Relaxed crystal structures

BaCo2Ta8Se8 (P42/m), relaxed in PBEsol:
{"group": "P4_2/m", "cell": {"a": 11.561, "c": 9.283}, "sites": [["Co", "4g", 0, 0, 0.1253], ["Ta", "4j", 0.1898, -0.0505, 0], ["Ta", "4j", 0.0512, 0.1886, 0], ["Ta", "8k", 0.1712, 0.0985, 0.2493], ["Se", "4j", 0.278, 0.1592, 0], ["Se", "4j", -0.1644, 0.2776, 0], ["Se", "8k", 0.3109, -0.0836, 0.2526], ["Ba", "2c", 0, 0.5, 0]]}

CoZrTa3Se4 (Pbam), relaxed in r2SCAN:
{"group": "Pbam", "cell": {"a": 10.171, "b": 17.709, "c": 4.772}, "sites": [["Co", "4e", 0, 0, 0.2443], ["Zr", "4g", 0.0897, 0.1322, 0], ["Ta", "4g", 0.7893, 0.0471, 0], ["Ta", "4h", 0.2062, 0.0483, 0.5], ["Ta", "4h", 0.905, 0.1151, 0.5], ["Se", "4g", 0.339, 0.0799, 0], ["Se", "4g", 0.8446, 0.1906, 0], ["Se", "4h", 0.1311, 0.1947, 0.5], ["Se", "4h", 0.6542, 0.0771, 0.5]]}
